Relaxed structures: Pca21 ZrO2(100) on Fm-3m BaSe(100)

4 cells of ZrO2(100) on 5 of BaSe(100), with [001] along [01-3]; the film is strained by +3.2% and +2.8% in the plane and −1.9% along its normal. The learned potential PET-MAD placed the film on the substrate, for up to three pairs of terminations. DFT then relaxed up to 6 Å on each side of the interface, with the rest of the substrate held and the rest of the film rigid, and the same atoms of each slab alone.

The interface (30 Ba, 112 O, 30 Se and 56 Zr atoms), relaxed in r2SCAN+rVV10:
228
Lattice="4.6734 9.3468 0 -9.3468 4.6734 0 0 0 50.4" pbc="T T F"
Se 0.002 0.005 6.903
Ba -2.334 2.34 6.925
Se -4.672 4.679 6.903
Se 0.002 4.679 6.903
Ba -7.008 7.014 6.925
Ba -2.334 7.014 6.925
Ba 2.339 7.014 6.925
Se -4.672 9.352 6.903
Se 0.002 9.352 6.903
Ba -2.334 11.687 6.925
Ba 0.003 0.005 10.155
Se -2.335 2.343 10.161
Ba -4.67 4.679 10.155
Ba 0.003 4.679 10.155
Se -7.008 7.017 10.161
Se -2.335 7.017 10.161
Se 2.338 7.017 10.161
Ba -4.67 9.352 10.155
Ba 0.003 9.352 10.155
Se -2.335 11.69 10.161
Se 0 0 13.475
Ba -2.337 2.337 13.475
Se -4.673 4.673 13.475
Se 0 4.673 13.475
Ba -7.01 7.01 13.475
Ba -2.337 7.01 13.475
Ba 2.337 7.01 13.475
Se -4.673 9.347 13.475
Se 0 9.347 13.475
Ba -2.337 11.684 13.475
Ba 0 0 16.78
Se -2.337 2.337 16.78
Ba -4.673 4.673 16.78
Ba 0 4.673 16.78
Se -7.01 7.01 16.78
Se -2.337 7.01 16.78
Se 2.337 7.01 16.78
Ba -4.673 9.347 16.78
Ba 0 9.347 16.78
Se -2.337 11.684 16.78
Ba -2.338 2.325 20.001
Ba -7.005 6.983 20.035
Se -4.657 9.34 19.988
Se -4.608 4.64 20.149
Se -0.026 4.641 20.133
Ba -2.312 6.994 20.11
Ba 2.331 7.016 20.125
Se 0.018 9.366 20.133
Se 4.618 9.371 20.125
Ba -2.34 11.7 20.092
Se -6.93 6.992 23.145
Ba -4.679 9.349 23.227
Se -2.429 11.667 23.273
Se -2.277 6.959 23.43
Se 2.392 7.08 23.425
Ba -4.777 4.707 23.536
Ba 0.321 4.706 23.542
Ba -0.167 9.254 23.543
Ba -4.604 13.976 23.537
Se -2.702 2.034 24.712
O -1.115 4.689 25.663
O -4.579 9.582 25.826
O -6.98 4.942 25.926
O -3.779 5.903 25.898
O 0.103 7.509 25.853
O 1.504 3.926 25.987
O 3.845 8.549 26.02
O -1.1 10.314 25.969
Zr -1.74 6.496 26.207
Zr 1.898 7.954 26.702
Zr 0.427 11.18 26.846
Zr -2.912 10.051 26.885
Zr -5.339 5.52 27.01
Zr -6.207 9.114 26.958
Zr -0.216 3.622 27.111
Zr -8.584 4.4 27.096
O -2.533 8.13 27.428
O -4.92 3.583 27.516
O 0.056 1.588 27.594
O 2.489 6.231 27.559
O 1.581 9.81 27.809
O -5.766 7.35 27.944
O -3.246 11.895 27.887
O -0.91 5.392 28.108
O -1.994 2.955 28.28
O 0.619 7.622 28.443
O -4.43 9.645 28.432
O -6.877 5.005 28.537
O 1.304 3.891 28.645
O -0.973 10.635 28.602
O -3.689 5.875 28.706
O 3.931 8.562 28.717
Zr -1.374 1.175 29.243
Zr -3.695 7.874 29.284
Zr -6.051 3.284 29.365
Zr 0.917 5.866 29.369
Zr -2.406 4.542 29.587
Zr -7.154 6.837 29.647
Zr -0.029 9.141 29.618
Zr -4.777 11.47 29.601
O -1.828 8.006 30.112
O 0.446 1.187 30.234
O -4.192 3.353 30.156
O 2.82 5.78 30.189
O -5.295 7.38 30.61
O 1.769 9.738 30.573
O -2.943 12.034 30.606
O -0.564 5.066 30.668
O -1.798 2.756 30.877
O -6.469 5.065 30.95
O 0.542 7.411 30.947
O -4.121 9.739 30.938
O 1.654 3.348 31.355
O -3.019 5.685 31.355
O 3.991 8.022 31.355
O -0.683 10.358 31.355
Zr -3.597 2.206 31.903
Zr -8.27 4.543 31.903
Zr -1.26 6.879 31.903
Zr -5.934 9.216 31.903
Zr -0.236 3.446 32.211
Zr -4.909 5.782 32.211
Zr 2.101 8.119 32.211
Zr -2.572 10.456 32.211
O -0.135 1.323 32.76
O -4.809 3.659 32.76
O 2.202 5.996 32.76
O -2.472 8.333 32.76
O -0.921 5.222 33.256
O -5.595 7.559 33.256
O 1.415 9.895 33.256
O -3.258 12.232 33.256
O -2.09 2.886 33.446
O -6.764 5.223 33.446
O 0.246 7.56 33.446
O -4.427 9.896 33.446
O 1.033 3.66 33.941
O -3.641 5.997 33.941
O 3.369 8.333 33.941
O -1.304 10.67 33.941
Zr -1.402 1.108 34.489
Zr -6.076 3.445 34.489
Zr 0.934 5.782 34.489
Zr -3.739 8.119 34.489
Zr -2.43 4.543 34.799
Zr -7.103 6.88 34.799
Zr -0.093 9.217 34.799
Zr -4.766 11.554 34.799
O 0.486 1.012 35.347
O -4.187 3.349 35.347
O 2.823 5.685 35.347
O -1.85 8.022 35.347
O -0.595 5.066 35.842
O -5.268 7.403 35.842
O 1.742 9.739 35.842
O -2.931 12.076 35.842
O -1.762 2.729 36.031
O -6.435 5.066 36.031
O 0.575 7.403 36.031
O -4.098 9.74 36.031
O 1.654 3.348 36.528
O -3.019 5.685 36.528
O 3.991 8.022 36.528
O -0.683 10.358 36.528
Zr -3.597 2.206 37.076
Zr -8.27 4.543 37.076
Zr -1.26 6.879 37.076
Zr -5.934 9.216 37.076
Zr -0.236 3.446 37.384
Zr -4.909 5.782 37.384
Zr 2.101 8.119 37.384
Zr -2.572 10.456 37.384
O -0.135 1.323 37.933
O -4.809 3.659 37.933
O 2.202 5.996 37.933
O -2.472 8.333 37.933
O -0.895 5.207 38.34
O -5.568 7.544 38.34
O 1.442 9.881 38.34
O -3.231 12.217 38.34
O -2.064 2.896 38.754
O -6.737 5.233 38.754
O 0.273 7.57 38.754
O -4.4 9.906 38.754
O 1.102 3.764 39.072
O -3.571 6.1 39.072
O 3.439 8.437 39.072
O -1.234 10.774 39.072
Zr -1.406 1.01 39.746
Zr -6.08 3.347 39.746
Zr 0.93 5.683 39.746
Zr -3.743 8.02 39.746
Zr -2.429 4.598 39.887
Zr -7.103 6.934 39.887
Zr -0.093 9.271 39.887
Zr -4.766 11.608 39.887
O 0.364 1.634 40.551
O -4.309 3.971 40.551
O 2.701 6.308 40.551
O -1.972 8.644 40.551
O -0.884 5.568 40.842
O -5.558 7.904 40.842
O 1.453 10.241 40.842
O -3.221 12.578 40.842
O -2.063 3.425 41.668
O 1.316 4.519 41.683
O -6.737 5.762 41.668
O -3.357 6.856 41.683
O 0.273 8.099 41.668
O 3.653 9.192 41.683
O -4.4 10.435 41.668
O -1.02 11.529 41.683
Zr -3.948 2.964 42.437
Zr -8.622 5.3 42.437
Zr -1.612 7.637 42.437
Zr -6.285 9.974 42.437
Zr -0.45 4.242 42.599
Zr -5.123 6.579 42.599
Zr 1.887 8.916 42.599
Zr -2.787 11.252 42.599
O 0.166 2.329 43.292
O -4.508 4.666 43.292
O 2.502 7.002 43.292
O -2.171 9.339 43.292
O -1.017 5.922 43.483
O -5.69 8.259 43.483
O 1.32 10.596 43.483
O -3.353 12.932 43.483

The strained slab of Pca21 ZrO2(100) alone (112 O and 56 Zr atoms), relaxed in r2SCAN+rVV10:
168
Lattice="4.6734 9.3468 0 -9.3468 4.6734 0 0 0 32" pbc="T T F"
O -1.49 4.406 7.215
O -7.301 4.824 7.222
O -4.749 9.611 7.152
O -3.907 6.013 7.273
O -0.205 7.197 7.337
O 3.347 8.313 7.319
O -1.366 10.557 7.258
O 1.516 3.61 7.37
Zr -1.989 6.2 7.993
Zr -5.638 5.47 8.105
Zr 1.5 7.776 8.132
Zr -3.142 10.028 8.176
Zr -4.332 13.574 8.212
Zr -6.277 9.012 8.307
Zr -0.229 3.48 8.387
Zr 0.062 11.148 8.37
O -0.194 1.415 8.807
O -2.567 8.219 8.827
O -4.965 3.686 8.859
O 2.21 6.048 8.935
O 1.299 9.723 9.068
O -3.459 11.881 9.168
O -5.703 7.256 9.278
O -0.812 5.203 9.536
O -2.035 2.851 9.718
O -6.895 5.055 9.845
O -4.539 9.618 9.802
O -3.29 5.939 9.943
O 0.456 7.522 9.917
O 1.308 3.733 10.037
O -1.034 10.726 10.01
O 3.788 8.491 10.053
Zr -1.353 1.106 10.633
Zr -3.671 7.867 10.613
Zr -6.073 3.446 10.765
Zr 0.943 5.748 10.765
Zr -2.344 4.456 10.99
Zr -7.101 6.82 10.993
Zr -0.066 9.123 11.023
Zr -4.767 11.454 10.961
O -4.203 3.407 11.536
O -1.839 8.053 11.53
O 0.46 1.146 11.57
O 2.831 5.752 11.573
O 1.746 9.72 11.921
O -5.255 7.338 11.968
O -2.936 12.049 11.95
O -0.552 5.02 12.08
O -1.791 2.709 12.291
O -6.453 5.032 12.308
O 0.546 7.396 12.346
O -4.114 9.755 12.314
O 1.663 3.334 12.734
O -3.01 5.671 12.734
O 4 8.008 12.734
O -0.674 10.344 12.734
Zr -3.588 2.192 13.282
Zr -8.261 4.529 13.282
Zr -1.251 6.865 13.282
Zr -5.925 9.202 13.282
Zr -0.227 3.432 13.59
Zr -4.9 5.768 13.59
Zr 2.11 8.105 13.59
Zr -2.563 10.442 13.59
O -0.126 1.309 14.139
O -4.8 3.645 14.139
O 2.211 5.982 14.139
O -2.463 8.319 14.139
O -0.912 5.208 14.635
O -5.586 7.545 14.635
O 1.424 9.882 14.635
O -3.249 12.218 14.635
O -2.081 2.872 14.824
O -6.755 5.209 14.824
O 0.256 7.546 14.824
O -4.418 9.882 14.824
O 1.042 3.646 15.32
O -3.632 5.982 15.32
O 3.378 8.319 15.32
O -1.295 10.656 15.32
Zr -1.393 1.094 15.867
Zr -6.067 3.431 15.867
Zr 0.943 5.768 15.867
Zr -3.73 8.105 15.867
Zr -2.421 4.529 16.177
Zr -7.094 6.866 16.177
Zr -0.084 9.203 16.177
Zr -4.757 11.54 16.177
O 0.496 0.998 16.726
O -4.178 3.335 16.726
O 2.832 5.671 16.726
O -1.841 8.008 16.726
O -0.586 5.052 17.221
O -5.259 7.389 17.221
O 1.751 9.726 17.221
O -2.922 12.062 17.221
O -1.752 2.716 17.41
O -6.426 5.052 17.41
O 0.584 7.389 17.41
O -4.089 9.726 17.41
O 1.663 3.334 17.907
O -3.01 5.671 17.907
O 4 8.008 17.907
O -0.674 10.344 17.907
Zr -3.588 2.192 18.455
Zr -8.261 4.529 18.455
Zr -1.251 6.865 18.455
Zr -5.925 9.202 18.455
Zr -0.227 3.432 18.763
Zr -4.9 5.768 18.763
Zr 2.11 8.105 18.763
Zr -2.563 10.442 18.763
O -0.126 1.309 19.312
O -4.8 3.645 19.312
O 2.211 5.982 19.312
O -2.463 8.319 19.312
O -0.885 5.193 19.719
O -5.559 7.53 19.719
O 1.451 9.867 19.719
O -3.222 12.204 19.719
O -2.055 2.882 20.132
O -6.728 5.219 20.132
O 0.282 7.556 20.132
O -4.391 9.892 20.132
O 1.111 3.75 20.451
O -3.562 6.086 20.451
O 3.448 8.423 20.451
O -1.225 10.76 20.451
Zr -1.397 0.996 21.124
Zr -6.071 3.333 21.124
Zr 0.94 5.669 21.124
Zr -3.734 8.006 21.124
Zr -2.42 4.584 21.265
Zr -7.094 6.92 21.265
Zr -0.083 9.257 21.265
Zr -4.757 11.594 21.265
O 0.374 1.62 21.93
O -4.3 3.957 21.93
O 2.71 6.294 21.93
O -1.963 8.63 21.93
O -0.875 5.554 22.22
O -5.549 7.89 22.22
O 1.462 10.227 22.22
O -3.212 12.564 22.22
O -2.054 3.411 23.046
O -6.728 5.748 23.046
O 0.282 8.085 23.046
O -4.391 10.421 23.046
O 1.325 4.505 23.062
O -3.348 6.841 23.062
O 3.662 9.178 23.062
O -1.011 11.515 23.062
Zr -3.939 2.95 23.816
Zr -8.613 5.286 23.816
Zr -1.603 7.623 23.816
Zr -6.276 9.96 23.816
Zr -0.441 4.228 23.978
Zr -5.114 6.565 23.978
Zr 1.896 8.902 23.978
Zr -2.777 11.238 23.978
O 0.175 2.315 24.67
O -4.499 4.652 24.67
O 2.512 6.989 24.67
O -2.162 9.325 24.67
O -1.007 5.908 24.861
O -5.681 8.245 24.861
O 1.329 10.582 24.861
O -3.344 12.918 24.861
